Relaxed structures: amorphous Co71Fe15Zr8Ta6

A learned potential made each cell by melting and quenching, and DFT then relaxed it at 0 K.

A cell of the glass, with its volume free (Co70Fe15Ta6Zr8), relaxed in r2SCAN:
99
Lattice="10.7099 0 0 0 10.7099 0 0 0 10.7099" pbc="T T T"
Co 4.401 7.444 0.046
Fe 6.783 8.835 0.071
Co 0.855 9.454 0.084
Co 7.218 2.86 0.252
Co 5.611 0.585 0.493
Ta 6.249 5.85 0.591
Fe 1.247 3.904 0.772
Ta 3.336 5.264 0.84
Ta 9.653 2.763 0.94
Co 2.989 10.614 0.999
Fe 1.151 1.259 1.131
Co 8.548 6.939 1.091
Co 3.538 2.287 1.295
Co 2.46 8.128 1.256
Co 9.609 10.669 1.54
Co 4.88 9.12 1.559
Co 0.015 7.808 1.752
Co 6.021 2.226 2.074
Co 10.348 5.028 2.11
Co 7.776 4.321 2.215
Fe 7.055 10.281 2.225
Co 5.118 4.294 2.288
Co 6.778 7.829 2.338
Co 0.964 9.82 2.449
Co 1.68 6.169 2.493
Co 8.167 1.713 2.594
Co 4.385 7.015 2.571
Co 4.624 0.391 2.737
Co 2.564 3.653 2.911
Co 0.507 2.874 2.986
Co 9.053 8.921 2.962
Co 3.138 9.37 3.23
Co 2.366 1.085 3.286
Ta 8.978 6.416 3.535
Co 10.531 0.824 3.568
Co 6.32 5.83 3.584
Fe 4.42 2.486 3.824
Co 3.788 5.263 4.027
Co 5.31 9.049 4.037
Co 0.468 7.737 4.061
Co 6.306 0.899 4.21
Co 6.686 3.242 4.249
Co 8.459 0.029 4.288
Co 2.793 7.382 4.339
Zr 9.17 3.327 4.502
Co 7.45 8.136 4.61
Zr 1.003 5.044 4.848
Fe 1.423 9.928 4.783
Co 3.774 0.402 5.23
Fe 1.294 1.976 5.344
Co 7.574 5.479 5.492
Co 5.478 7.125 5.495
Fe 3.259 3.354 5.583
Co 5.333 4.476 5.56
Co 9.809 6.403 5.912
Co 10.105 0.826 5.965
Fe 3.611 8.811 6.007
Zr 9.647 9.054 5.971
Co 7.858 1.523 6.087
Co 5.359 1.952 6.178
Co 1.244 7.767 6.335
Zr 6.425 9.999 6.288
Zr 3.345 6.038 6.727
Co 10.046 3.179 6.947
Co 7.22 3.518 6.901
Co 7.716 7.431 6.905
Co 1.72 10.287 7.003
Co 2.914 1.651 7.332
Fe 1.689 3.664 7.335
Co 6.159 5.684 7.388
Fe 0.687 5.838 7.644
Fe 4.105 10.394 7.745
Fe 0.527 1.539 8.016
Ta 4.551 3.525 8.01
Ta 8.857 5.154 7.983
Co 8.718 0.647 8.067
Co 9.951 7.599 8.195
Zr 5.508 7.921 8.379
Co 10.657 9.754 8.462
Co 8.115 9.151 8.559
Co 6.528 2.002 8.707
Zr 2.303 8.136 8.836
Co 6.256 10.489 8.956
Co 8.758 2.73 9.103
Co 6.734 4.443 9.231
Co 2.307 4.989 9.208
Co 4.478 5.704 9.241
Co 0.151 3.76 9.303
Fe 2.122 0.187 9.385
Co 4.305 1.322 9.447
Co 7.948 6.955 9.47
Fe 2.34 2.629 9.729
Co 4.232 9.633 10.024
Co 10.318 0.822 10.055
Zr 0.141 6.326 10.387
Co 7.965 0.556 10.581
Co 4.972 3.423 10.56
Co 8.699 4.847 10.625
Co 9.278 8.931 10.603

A cell of the glass, with its volume free (Co72Fe15Ta6Zr8), relaxed in r2SCAN:
101
Lattice="10.7597 0 0 0 10.7597 0 0 0 10.7597" pbc="T T T"
Zr 2.83 0.038 0.004
Fe 6.239 6.312 0.118
Co 2.362 8.22 0.12
Co 1.241 2.287 0.34
Zr 7.724 3.95 0.256
Co 2.492 4.409 0.257
Co 9.141 6.242 0.358
Co 5.138 8.603 0.447
Fe 10.666 4.323 0.627
Co 8.014 1.543 1.116
Fe 7.178 10.15 1.153
Co 3.478 2.371 1.314
Co 10.088 2.291 1.628
Co 9.342 8.614 1.614
Co 7.183 7.705 1.707
Ta 4.417 4.753 1.782
Co 4.934 0.422 1.856
Co 0.283 6.643 1.87
Co 2.58 6.737 1.913
Co 0.881 9.037 1.898
Co 1.127 0.543 1.967
Co 6.987 5.285 2.333
Fe 6.01 2.66 2.361
Co 1.617 4.297 2.459
Co 4.958 7.023 2.451
Ta 3.348 9.219 2.569
Co 9.74 4.384 2.783
Fe 8.916 6.574 2.906
Ta 9.559 0.201 3.041
Co 5.839 9.17 3.023
Co 7.043 0.651 3.117
Co 2.937 0.926 3.184
Co 0.812 2.348 3.543
Co 8.08 9.076 3.631
Co 8.642 2.541 3.659
Co 3.739 3.063 3.684
Co 10.342 8.36 3.835
Co 3.156 5.683 3.943
Fe 6.798 7.077 4.05
Co 1.866 7.898 4.096
Fe 0.941 10.276 4.226
Ta 5.529 4.857 4.384
Ta 0.372 5.865 4.408
Zr 5.041 0.294 4.667
Co 6.51 2.558 4.705
Co 8.143 4.818 4.666
Ta 4.372 7.726 5.002
Co 2.081 3.992 5.15
Fe 10.452 3.615 5.238
Co 8.812 7.166 5.239
Co 2.938 9.998 5.188
Co 7.946 0.529 5.285
Co 10.268 1.274 5.383
Co 2.152 1.544 5.368
Co 6.879 8.933 5.62
Co 9.441 9.623 5.781
Co 4.301 2.699 5.878
Co 8.43 2.817 6.096
Co 2.262 6.394 6.137
Fe 4.053 4.967 6.435
Co 6.414 6.534 6.416
Fe 0.184 7.814 6.436
Co 6.515 4.174 6.668
Co 0.809 10.548 6.694
Co 9.068 5.246 6.826
Co 2.473 8.66 6.858
Co 5.056 9.282 7.024
Co 0.67 5.147 7.185
Zr 6.43 1.43 7.278
Co 2.204 3.103 7.278
Co 8.311 7.725 7.351
Co 10.383 2.996 7.52
Fe 9.258 0.945 7.615
Co 4.138 7.007 7.583
Zr 3.433 0.511 7.651
Fe 7.475 9.837 7.672
Co 4.677 3.194 8.092
Co 9.869 9.514 8.265
Co 7.975 3.297 8.409
Co 5.56 5.341 8.549
Fe 1.824 7.163 8.532
Co 2.959 5.007 8.608
Co 10.113 6.975 8.61
Fe 0.929 1.242 8.695
Co 7.747 5.889 8.8
Co 5.972 7.712 8.757
Co 1.347 9.497 8.839
Co 3.749 8.802 9.055
Co 1.056 3.767 9.244
Co 9.76 4.769 9.164
Co 5.738 10.033 9.363
Co 7.911 0.664 9.59
Co 3.047 2.531 9.558
Co 9.732 2.415 9.859
Zr 8.069 8.44 10.015
Fe 3.846 6.542 10.245
Co 4.805 4.083 10.286
Zr 5.578 1.637 10.379
Co 1.02 6.04 10.351
Co 0.05 8.192 10.479
Zr 10.205 10.747 10.741

A cell of the glass, with its volume free (Co70Fe15Ta6Zr8), relaxed in r2SCAN:
99
Lattice="10.7033 0 0 0 10.7033 0 0 0 10.7033" pbc="T T T"
Co 6.883 0.889 0.047
Co 0.063 0.184 0.233
Co 2.582 3.402 0.243
Co 4.828 4.429 0.404
Co 6.381 9.137 0.682
Co 8.61 10.025 0.665
Zr 7.455 5.367 0.779
Co 3.78 9.462 0.866
Zr 0.222 5.346 1.099
Co 4.898 6.946 1.094
Co 8.744 7.658 1.09
Co 2.483 7.522 1.329
Fe 4.808 0.832 1.364
Zr 9.167 2.301 1.384
Co 6.378 2.854 1.577
Ta 0.21 8.662 1.762
Zr 1.893 0.815 1.908
Co 2.986 5.252 2.026
Co 7.205 0.412 2.259
Co 3.888 2.968 2.278
Co 1.36 3.353 2.346
Co 9.953 0.052 2.704
Co 5.359 4.881 2.704
Fe 6.59 7.005 2.865
Ta 5.245 9.462 2.911
Co 9.56 6.711 3.057
Co 2.657 9.165 3.088
Ta 8.177 9.028 3.318
Co 1.307 6.877 3.441
Fe 5.746 1.813 3.579
Zr 8.298 4.511 3.622
Fe 10.557 2.19 3.845
Co 3.721 0.674 3.865
Co 8.168 1.8 3.872
Fe 0.397 4.705 3.974
Zr 3.958 7.011 4.046
Co 2.69 4.656 4.281
Co 1.109 0.017 4.352
Fe 2.246 2.357 4.385
Co 4.669 3.587 4.722
Co 6.638 10.585 4.714
Co 6.019 5.449 4.898
Co 9.476 0.291 5.043
Co 7.97 6.962 4.959
Ta 10.422 8.227 4.975
Co 6.889 3.15 5.326
Co 6.156 8.257 5.325
Co 2.187 8.899 5.426
Co 4.305 9.714 5.355
Co 9.94 5.844 5.618
Co 9.472 3.132 5.776
Co 1.817 6.646 5.825
Co 5.042 1.384 5.911
Co 0.672 1.68 6.201
Co 2.687 0.549 6.264
Co 7.494 1.236 6.319
Fe 8.189 9.456 6.264
Co 7.82 4.962 6.378
Fe 3.811 5.35 6.397
Co 3.226 2.917 6.451
Ta 1.166 4.285 6.633
Co 0.402 10.004 6.606
Co 5.955 6.48 6.945
Co 3.929 7.792 6.893
Co 5.832 10.083 7.104
Co 9.403 0.682 7.422
Zr 5.646 3.7 7.546
Ta 8.342 7.251 7.466
Fe 0.246 6.779 7.659
Co 8.206 2.986 7.837
Co 9.648 4.849 7.795
Co 1.721 8.544 7.841
Co 3.517 9.869 8.046
Co 4.164 1.369 8.086
Co 10.497 2.677 8.225
Co 2.555 6.274 8.171
Co 6.518 1.325 8.405
Co 2.109 2.424 8.495
Co 5.68 8.253 8.51
Co 0.927 0.442 8.608
Co 3.469 4.202 8.779
Co 7.487 5.229 8.834
Fe 7.482 9.941 8.892
Co 0.961 4.696 9.25
Zr 10.013 9.079 9.197
Fe 5.219 6.002 9.354
Fe 9.028 1.266 9.6
Co 3.612 7.934 9.639
Co 9.556 6.354 9.734
Co 5.043 10.383 9.725
Co 9.36 3.929 9.935
Co 1.126 7.191 9.915
Fe 7.401 7.657 9.915
Fe 7.113 3.106 10.01
Co 2.845 0.796 10.116
Fe 4.756 2.29 10.166
Co 1.791 9.402 10.301
Co 0.614 2.404 10.423
Co 2.899 5.777 10.476

A cell of the glass, with its volume free (Co72Fe15Ta6Zr8), relaxed in r2SCAN:
101
Lattice="10.7553 0 0 0 10.7553 0 0 0 10.7553" pbc="T T T"
Co 2.938 0.482 0.079
Co 4.783 1.824 0.083
Ta 3.192 8.426 0.15
Co 2.289 2.881 0.544
Fe 8.437 3.883 0.65
Fe 9.113 6.564 0.603
Fe 4.28 4.031 0.828
Co 9.292 8.865 0.948
Zr 0.412 4.832 1.189
Co 5.483 8.028 1.202
Co 7.019 9.988 1.206
Ta 6.448 5.543 1.352
Ta 8.955 0.899 1.459
Fe 1.151 7.772 1.462
Co 0.857 1.315 1.564
Co 4.71 10.272 1.606
Fe 6.427 2.525 1.783
Co 3.895 6.23 1.772
Fe 2.349 10.061 1.986
Fe 7.629 7.805 2.19
Co 0.085 9.898 2.426
Ta 3.602 1.799 2.565
Co 9.48 3.153 2.587
Co 2.599 4.466 2.645
Co 8.571 5.624 2.812
Co 3.787 8.216 2.84
Co 10.154 7.581 2.991
Co 6.276 0.483 3.098
Fe 4.972 4.253 3.12
Co 8.499 9.833 3.224
Co 1.087 2.855 3.342
Co 1.745 6.542 3.414
Co 7.326 3.91 3.632
Co 10.646 5.154 3.59
Co 6.096 9.009 3.578
Co 10.211 1.109 3.741
Co 5.877 6.639 3.739
Co 1.716 0.457 3.934
Co 8.004 1.617 4.036
Co 1.869 8.749 4.018
Co 4.002 10.404 3.967
Co 5.494 2.216 4.381
Co 3.716 5.93 4.456
Fe 8.308 7.702 4.457
Co 3.372 3.439 4.759
Co 9.808 3.16 4.931
Co 4.297 8.322 5.117
Zr 10.493 9.697 5.193
Co 5.503 4.509 5.342
Co 0.147 7.145 5.267
Co 3.244 1.318 5.539
Zr 1.343 4.691 5.545
Fe 9.346 5.337 5.533
Co 0.907 1.86 5.616
Co 7.973 10.208 5.573
Co 7.167 5.972 5.779
Co 6.493 8.268 5.897
Fe 2.359 7.119 6.134
Zr 5.551 0.116 6.219
Co 9.43 1.159 6.333
Zr 7.481 2.94 6.298
Ta 2.62 9.756 6.339
Co 4.934 6.609 6.524
Co 4.692 2.739 6.735
Fe 8.918 7.712 6.755
Co 3.716 4.791 6.9
Fe 2.315 2.784 7.386
Co 0.808 0.462 7.489
Co 0.031 6.211 7.598
Ta 10.39 3.264 7.674
Co 8.493 5.319 7.69
Fe 0.554 8.526 7.674
Co 4.597 8.698 7.662
Co 6.074 4.589 7.848
Co 9.469 9.917 7.769
Co 7.235 9.18 7.94
Co 7.621 0.737 7.994
Co 6.808 6.993 8.028
Co 3.663 0.976 8.153
Co 2.069 5.389 8.217
Co 2.567 7.601 8.505
Fe 5.832 2.092 8.589
Co 2.624 9.893 8.932
Co 9.634 1.145 9.032
Co 8.172 3.25 8.967
Co 9.2 7.685 9.123
Co 3.751 3.503 9.185
Co 1.494 1.568 9.383
Co 1.227 3.901 9.536
Zr 4.787 6.249 9.466
Co 9.837 5.035 9.603
Zr 5.482 10.169 9.664
Co 7.523 5.582 9.772
Co 8.334 10.046 9.916
Co 0.603 7.025 9.976
Co 6.159 3.741 10.233
Zr 0.404 9.944 10.272
Co 7.351 1.484 10.372
Co 7.178 7.912 10.407
Co 10.33 2.577 10.637
Co 2.562 5.664 10.653
